Relaxed structures: P-3m1 MgO2H2(0001) on P63mc CdSe(10-10)

7 cells of MgO2H2(0001) on 2 of CdSe(10-10), with [1-540] along [1-21-3]; the film is strained by +4.9% and −1.4% in the plane and −0.3% along its normal. The learned potential PET-MAD placed the film on the substrate, for up to three pairs of terminations. DFT then relaxed up to 6 Å on each side of the interface, with the rest of the substrate held and the rest of the film rigid, and the same atoms of each slab alone.

The interface (24 Cd, 56 H, 28 Mg, 56 O and 24 Se atoms), relaxed in r2SCAN+rVV10:
188
Lattice="4.3285 7.0487 0 -4.3285 7.0487 0 0 0 53.76" pbc="T T F"
Se -2.165 4.154 6.859
Se 2.163 4.154 6.859
Cd -2.161 6.536 7.695
Cd 2.167 6.535 7.695
Cd 0 3.524 8.207
Cd 0 10.572 8.207
Se 0.001 0.805 8.326
Se 0.001 7.853 8.326
Se -0.001 4.354 10.761
Cd 0.001 7.003 10.846
Se -0.001 11.402 10.761
Cd 0.001 14.052 10.846
Se -2.164 7.919 12.039
Se 2.164 7.919 12.039
Cd -2.164 10.571 12.039
Cd 2.164 10.571 12.039
Se -2.164 4.394 14.537
Se 2.164 4.394 14.537
Cd -2.164 7.047 14.537
Cd 2.164 7.047 14.537
Se 0 0.87 15.787
Cd 0 3.523 15.787
Se 0 7.919 15.787
Cd 0 10.571 15.787
Se 0 4.394 18.286
Cd 0 7.047 18.286
Se 0 11.443 18.286
Cd 0 14.096 18.286
Se -2.164 7.919 19.536
Se 2.164 7.919 19.536
Cd -2.164 10.571 19.536
Cd 2.164 10.571 19.536
Se -2.164 4.394 22.035
Se 2.164 4.394 22.035
Cd -2.164 7.047 22.035
Cd 2.164 7.047 22.035
Se 0 0.88 23.242
Cd 0.001 3.535 23.292
Se 0.001 7.915 23.255
Cd -0.001 10.567 23.279
Cd 4.313 7.056 25.735
Se 0.043 4.36 25.835
Cd 0.028 7.075 25.77
Se -0.026 11.398 25.821
Cd -2.156 10.078 26.575
Cd 2.174 10.205 26.552
Se -2.171 7.604 27.079
Se 2.185 7.728 27.084
H 0.476 3.728 29.143
H -0.58 11.821 29.128
H 0.047 0.618 29.184
H -1.834 5.827 29.17
H 1.278 6.72 29.214
H -1.207 8.515 29.215
H 1.84 9.311 29.212
O 0.043 0.599 30.142
O 0.645 3.627 30.081
O -1.809 5.652 30.112
O 1.9 9.647 30.107
O -0.587 11.696 30.078
O 1.265 6.653 30.17
O -1.172 8.649 30.163
Mg -0.591 2.287 31.139
Mg 0.021 5.319 31.144
Mg -1.828 10.351 31.091
Mg 1.257 11.358 31.077
Mg 3.117 6.324 31.152
Mg -2.442 7.329 31.178
Mg 0.645 8.329 31.206
O -1.234 3.978 32.138
O 1.877 4.969 32.158
O -0.599 6.989 32.22
O 2.505 8.006 32.206
O -3.075 9.035 32.163
O 0.019 10.045 32.153
O 0.638 13.03 32.17
H -1.268 3.955 33.099
H 1.882 4.916 33.118
H -3.035 9.07 33.123
H 0.029 10.091 33.113
H 0.665 12.975 33.129
H -0.568 6.954 33.18
H 2.572 7.983 33.165
H 0.054 0.628 33.753
H 0.577 3.664 33.756
H -1.845 5.676 33.754
H 1.266 6.672 33.753
H -1.209 8.681 33.753
H 1.841 9.655 33.754
H -0.637 11.736 33.755
O 0.026 0.616 34.715
O 0.645 3.637 34.715
O -1.829 5.651 34.715
O 1.263 6.658 34.715
O -1.21 8.672 34.715
O 1.881 9.679 34.715
O -0.592 11.693 34.715
Mg -0.598 2.304 35.741
Mg 0.02 5.324 35.741
Mg 3.112 6.331 35.741
Mg -2.453 7.338 35.741
Mg 0.639 8.345 35.741
Mg -1.835 10.359 35.741
Mg 1.257 11.366 35.741
O -1.223 3.99 36.766
O 1.869 4.997 36.766
O -0.605 7.011 36.766
O 2.487 8.018 36.766
O -3.078 9.025 36.766
O 0.014 10.032 36.766
O 0.632 13.053 36.766
H -1.206 3.973 37.731
H 1.886 4.98 37.731
H -0.587 6.994 37.731
H 2.504 8.001 37.731
H -3.061 9.008 37.731
H 0.031 10.015 37.731
H 0.649 13.036 37.731
H 0.009 0.631 38.31
H 0.627 3.651 38.31
H -1.846 5.665 38.31
H 1.246 6.672 38.31
H -1.228 8.686 38.31
H 1.864 9.693 38.31
H -0.609 11.707 38.31
O 0.026 0.616 39.275
O 0.645 3.637 39.275
O -1.829 5.651 39.275
O 1.263 6.658 39.275
O -1.21 8.672 39.275
O 1.881 9.679 39.275
O -0.592 11.693 39.275
Mg -0.598 2.304 40.301
Mg 0.02 5.324 40.301
Mg 3.112 6.331 40.301
Mg -2.453 7.338 40.301
Mg 0.639 8.345 40.301
Mg -1.835 10.359 40.301
Mg 1.257 11.366 40.301
O -1.223 3.99 41.326
O 1.869 4.997 41.326
O -0.605 7.011 41.326
O 2.487 8.018 41.326
O -3.078 9.025 41.326
O 0.014 10.032 41.326
O 0.632 13.053 41.326
H -1.206 3.973 42.291
H 1.886 4.98 42.291
H -0.587 6.994 42.291
H 2.504 8.001 42.291
H -3.061 9.008 42.291
H 0.031 10.015 42.291
H 0.649 13.036 42.291
H 0.003 0.638 42.922
H 0.622 3.659 42.922
H -1.852 5.673 42.922
H 1.24 6.68 42.922
H -1.233 8.694 42.922
H 1.858 9.7 42.922
H -0.615 11.714 42.922
O 0.032 0.618 43.881
O 0.65 3.639 43.881
O -1.823 5.653 43.881
O 1.268 6.66 43.881
O -1.205 8.674 43.881
O 1.887 9.68 43.881
O -0.586 11.694 43.881
Mg -0.596 2.305 44.916
Mg 0.022 5.326 44.916
Mg 3.114 6.333 44.916
Mg -2.451 7.34 44.916
Mg 0.641 8.347 44.916
Mg -1.833 10.361 44.916
Mg 1.259 11.368 44.916
O -1.226 3.995 45.926
O 1.865 5.002 45.926
O -0.608 7.016 45.926
O 2.484 8.023 45.926
O -3.082 9.029 45.926
O 0.01 10.036 45.926
O 0.629 13.057 45.926
H -1.196 3.963 46.881
H 1.895 4.97 46.881
H -3.67 5.977 46.881
H -0.578 6.984 46.881
H 2.514 7.991 46.881
H -3.051 8.998 46.881
H 0.04 10.005 46.881

The strained slab of P-3m1 MgO2H2(0001) alone (56 H, 28 Mg and 56 O atoms), relaxed in r2SCAN+rVV10:
140
Lattice="4.3285 7.0487 0 -4.3285 7.0487 0 0 0 30.72" pbc="T T F"
H 0.009 0.638 6.5
H 0.627 3.659 6.5
H -1.846 5.673 6.5
H 1.246 6.679 6.5
H -1.227 8.692 6.5
H 1.864 9.699 6.5
H -0.61 11.714 6.5
O 0.035 0.615 7.456
O 0.653 3.636 7.456
O -1.82 5.65 7.457
O 1.272 6.657 7.456
O -1.202 8.67 7.456
O 1.89 9.677 7.457
O -0.584 11.691 7.456
Mg -0.595 2.304 8.476
Mg 0.023 5.325 8.476
Mg 3.115 6.332 8.476
Mg -2.45 7.339 8.476
Mg 0.641 8.346 8.476
Mg -1.832 10.36 8.475
Mg 1.26 11.367 8.475
O -1.22 3.991 9.506
O 1.872 4.998 9.506
O -0.602 7.012 9.506
O 2.49 8.019 9.506
O -3.075 9.026 9.506
O 0.016 10.033 9.506
O 0.635 13.053 9.506
H -1.201 3.974 10.467
H 1.892 4.981 10.467
H -3.673 5.988 10.467
H -0.581 6.995 10.467
H 2.511 8.002 10.467
H -3.054 9.011 10.467
H 0.037 10.017 10.467
H 0.008 0.639 11.092
H 0.624 3.66 11.092
H -1.848 5.673 11.092
H 1.244 6.68 11.092
H -1.23 8.694 11.092
H 1.861 9.7 11.092
H -0.612 11.716 11.092
O 0.027 0.622 12.053
O 0.646 3.643 12.053
O -1.827 5.657 12.053
O 1.264 6.664 12.053
O -1.209 8.678 12.053
O 1.883 9.685 12.053
O -0.591 11.699 12.053
Mg -0.597 2.31 13.08
Mg 0.022 5.33 13.08
Mg 3.113 6.337 13.08
Mg -2.452 7.344 13.08
Mg 0.64 8.351 13.08
Mg -1.833 10.365 13.08
Mg 1.258 11.372 13.08
O -1.222 3.996 14.104
O 1.87 5.003 14.104
O -0.603 7.017 14.104
O 2.488 8.024 14.104
O -3.077 9.031 14.104
O 0.015 10.038 14.104
O 0.633 13.059 14.104
H -1.205 3.979 15.069
H 1.887 4.986 15.069
H -3.678 5.993 15.069
H -0.586 7 15.069
H 2.505 8.007 15.069
H -3.06 9.014 15.069
H 0.032 10.021 15.069
H 0.01 0.637 15.648
H 0.628 3.657 15.648
H -1.845 5.671 15.648
H 1.247 6.678 15.648
H -1.227 8.692 15.648
H 1.865 9.699 15.648
H -0.608 11.713 15.648
O 0.027 0.622 16.613
O 0.646 3.643 16.613
O -1.827 5.657 16.613
O 1.264 6.664 16.613
O -1.209 8.678 16.613
O 1.883 9.685 16.613
O -0.591 11.699 16.613
Mg -0.597 2.31 17.64
Mg 0.022 5.33 17.64
Mg 3.113 6.337 17.64
Mg -2.452 7.344 17.64
Mg 0.64 8.351 17.64
Mg -1.833 10.365 17.64
Mg 1.258 11.372 17.64
O -1.222 3.996 18.664
O 1.87 5.003 18.664
O -0.603 7.017 18.664
O 2.488 8.024 18.664
O -3.077 9.031 18.664
O 0.015 10.038 18.664
O 0.633 13.059 18.664
H -1.205 3.979 19.629
H 1.887 4.986 19.629
H -3.678 5.993 19.629
H -0.586 7 19.629
H 2.505 8.007 19.629
H -3.06 9.014 19.629
H 0.032 10.021 19.629
H 0.004 0.644 20.261
H 0.623 3.665 20.261
H -1.851 5.679 20.261
H 1.241 6.686 20.261
H -1.232 8.7 20.261
H 1.859 9.707 20.261
H -0.614 11.72 20.261
O 0.033 0.624 21.22
O 0.651 3.645 21.22
O -1.822 5.659 21.22
O 1.27 6.665 21.22
O -1.204 8.68 21.22
O 1.888 9.686 21.22
O -0.585 11.7 21.22
Mg -0.595 2.311 22.254
Mg 0.024 5.332 22.254
Mg 3.115 6.339 22.254
Mg -2.45 7.346 22.254
Mg 0.642 8.353 22.254
Mg -1.832 10.367 22.254
Mg 1.26 11.374 22.254
O -1.225 4.001 23.265
O 1.866 5.008 23.265
O -0.607 7.021 23.265
O 2.485 8.028 23.265
O -3.08 9.035 23.265
O 0.011 10.042 23.265
O 0.63 13.063 23.265
H -1.195 3.969 24.219
H 1.896 4.976 24.219
H -3.669 5.983 24.219
H -0.577 6.99 24.219
H 2.515 7.997 24.219
H -3.05 9.004 24.219
H 0.041 10.011 24.219
